Relaxed structures: Pb(001) on Sn-ended Zr2SnC(0001) (211 MAX structure)

The metal film is strained to fit the substrate, and the learned potential PET-MAD placed it. DFT then relaxed the substrate's upper half and the film's two nearest planes, with the rest of the film rigid.

The strained film alone (44 Pb atoms), relaxed in r2SCAN+rVV10:
44
Lattice="0 11.6585 0 -11.7793 2.9146 0 0 0 33.6866" pbc="T T F"
Pb -3.53 1.845 20.699
Pb -0.398 3.197 20.726
Pb -7.945 3.783 20.701
Pb -4.655 5.176 20.672
Pb -1.477 6.503 20.685
Pb -8.983 7.362 20.739
Pb -5.785 8.531 20.736
Pb -2.57 9.952 20.735
Pb -10.037 10.818 20.701
Pb -6.805 12.202 20.698
Pb -11.119 14.092 20.711
Pb -1.487 0.679 22.964
Pb -5.726 2.84 22.986
Pb -2.537 4.194 23.014
Pb -10.079 4.895 22.974
Pb -6.894 6.194 23.013
Pb -3.643 7.536 23.019
Pb -11.085 8.431 23.016
Pb -0.445 8.866 23.023
Pb -7.88 9.722 22.988
Pb -4.713 11.025 22.99
Pb -8.977 13.121 23.014
Pb -3.616 1.755 25.604
Pb -0.404 3.08 25.604
Pb -7.9 3.874 25.604
Pb -4.687 5.199 25.604
Pb -1.475 6.524 25.604
Pb -8.971 7.319 25.604
Pb -5.758 8.644 25.604
Pb -2.546 9.969 25.604
Pb -10.041 10.764 25.604
Pb -6.829 12.088 25.604
Pb -11.112 14.208 25.604
Pb -1.475 0.695 28.081
Pb -5.758 2.815 28.081
Pb -2.546 4.139 28.081
Pb -10.041 4.934 28.081
Pb -6.829 6.259 28.081
Pb -3.616 7.584 28.081
Pb -11.112 8.379 28.081
Pb -0.404 8.909 28.081
Pb -7.9 9.704 28.081
Pb -4.687 11.028 28.081
Pb -8.971 13.148 28.081

The substrate's slab alone (28 C, 28 Sn and 56 Zr atoms), relaxed in r2SCAN+rVV10:
112
Lattice="0 11.6585 0 -11.7793 2.9146 0 0 0 33.6866" pbc="T T F"
Zr -6.733 1.947 5.5
Zr -3.367 1.947 5.5
Zr -0.002 1.947 5.5
Zr -8.415 4.862 5.5
Zr -5.05 4.862 5.5
Zr -1.684 4.862 5.5
Zr -10.098 7.777 5.5
Zr -6.733 7.777 5.5
Zr -3.367 7.777 5.5
Zr -0.002 7.777 5.5
Zr -8.415 10.691 5.5
Zr -5.05 10.691 5.5
Zr -1.684 10.691 5.5
Zr -10.098 13.606 5.5
C -0.002 0.004 6.723
C -8.415 2.919 6.723
C -5.05 2.919 6.723
C -1.684 2.919 6.723
C -10.098 5.834 6.723
C -6.732 5.834 6.723
C -3.367 5.834 6.723
C -0.002 5.834 6.723
C -8.415 8.748 6.723
C -5.05 8.748 6.723
C -1.684 8.748 6.723
C -10.098 11.663 6.723
C -6.732 11.663 6.723
C -3.367 11.663 6.723
Zr -1.684 0.976 7.977
Zr -10.098 3.89 7.977
Zr -6.732 3.89 7.977
Zr -3.367 3.89 7.977
Zr -0.002 3.89 7.977
Zr -8.415 6.805 7.977
Zr -5.05 6.805 7.977
Zr -1.684 6.805 7.977
Zr -10.098 9.72 7.977
Zr -6.732 9.72 7.977
Zr -3.367 9.72 7.977
Zr -0.002 9.72 7.977
Zr -8.415 12.634 7.977
Zr -5.05 12.634 7.977
Sn -6.731 1.943 10.399
Sn -3.365 1.943 10.399
Sn 0 1.943 10.399
Sn -8.414 4.858 10.399
Sn -5.048 4.858 10.399
Sn -1.683 4.858 10.399
Sn -10.097 7.772 10.399
Sn -6.731 7.772 10.399
Sn -3.365 7.772 10.399
Sn 0 7.772 10.399
Sn -8.414 10.687 10.399
Sn -5.048 10.687 10.399
Sn -1.683 10.687 10.399
Sn -10.097 13.602 10.399
Zr -1.683 0.972 12.805
Zr -10.097 3.886 12.805
Zr -6.731 3.886 12.805
Zr -3.365 3.886 12.805
Zr 0 3.886 12.805
Zr -8.414 6.801 12.805
Zr -5.048 6.801 12.805
Zr -1.683 6.801 12.805
Zr -10.097 9.715 12.805
Zr -6.731 9.715 12.805
Zr -3.365 9.715 12.805
Zr 0 9.715 12.805
Zr -8.414 12.63 12.805
Zr -5.048 12.63 12.805
C 0 0 14.052
C -8.414 2.914 14.052
C -5.048 2.914 14.052
C -1.683 2.914 14.052
C -10.097 5.829 14.052
C -6.731 5.829 14.052
C -3.366 5.829 14.052
C 0 5.829 14.052
C -8.414 8.744 14.052
C -5.048 8.744 14.052
C -1.683 8.744 14.052
C -10.097 11.658 14.052
C -6.731 11.658 14.052
C -3.366 11.658 14.052
Zr -6.731 1.944 15.295
Zr -3.365 1.944 15.295
Zr 0 1.943 15.295
Zr -8.414 4.858 15.295
Zr -5.048 4.858 15.295
Zr -1.683 4.858 15.295
Zr -10.096 7.773 15.295
Zr -6.731 7.773 15.295
Zr -3.365 7.773 15.295
Zr 0 7.773 15.295
Zr -8.414 10.687 15.295
Zr -5.048 10.687 15.295
Zr -1.683 10.687 15.295
Zr -10.096 13.602 15.295
Sn -1.683 0.97 17.868
Sn -10.097 3.885 17.868
Sn -6.731 3.885 17.868
Sn -3.366 3.885 17.868
Sn 0 3.885 17.868
Sn -8.414 6.799 17.868
Sn -5.049 6.799 17.868
Sn -1.683 6.799 17.868
Sn -10.097 9.714 17.868
Sn -6.731 9.714 17.868
Sn -3.366 9.714 17.868
Sn 0 9.714 17.868
Sn -8.414 12.629 17.868
Sn -5.049 12.629 17.868

The strained film alone (44 Pb atoms), relaxed in r2SCAN+rVV10:
44
Lattice="0 11.6585 0 -11.7793 2.9146 0 0 0 33.6866" pbc="T T F"
Pb -3.604 1.752 20.173
Pb -0.392 3.076 20.173
Pb -7.888 3.871 20.173
Pb -4.675 5.196 20.173
Pb -1.463 6.521 20.173
Pb -8.959 7.316 20.173
Pb -5.746 8.641 20.173
Pb -2.533 9.966 20.173
Pb -10.029 10.76 20.173
Pb -6.817 12.085 20.173
Pb -11.1 14.205 20.173
Pb -1.464 0.69 22.482
Pb -5.747 2.81 22.482
Pb -2.534 4.135 22.482
Pb -10.03 4.93 22.482
Pb -6.818 6.254 22.482
Pb -3.605 7.579 22.482
Pb -11.101 8.374 22.482
Pb -0.393 8.904 22.482
Pb -7.889 9.699 22.482
Pb -4.676 11.024 22.482
Pb -8.96 13.144 22.482
Pb -3.606 1.752 25.095
Pb -0.393 3.077 25.095
Pb -7.889 3.872 25.095
Pb -4.676 5.197 25.095
Pb -1.464 6.522 25.095
Pb -8.96 7.317 25.095
Pb -5.747 8.641 25.095
Pb -2.535 9.966 25.095
Pb -10.031 10.761 25.095
Pb -6.818 12.086 25.095
Pb -11.102 14.206 25.095
Pb -1.464 0.692 27.572
Pb -5.747 2.812 27.572
Pb -2.535 4.137 27.572
Pb -10.031 4.932 27.572
Pb -6.818 6.257 27.572
Pb -3.606 7.582 27.572
Pb -11.102 8.376 27.572
Pb -0.393 8.906 27.572
Pb -7.889 9.701 27.572
Pb -4.676 11.026 27.572
Pb -8.96 13.146 27.572
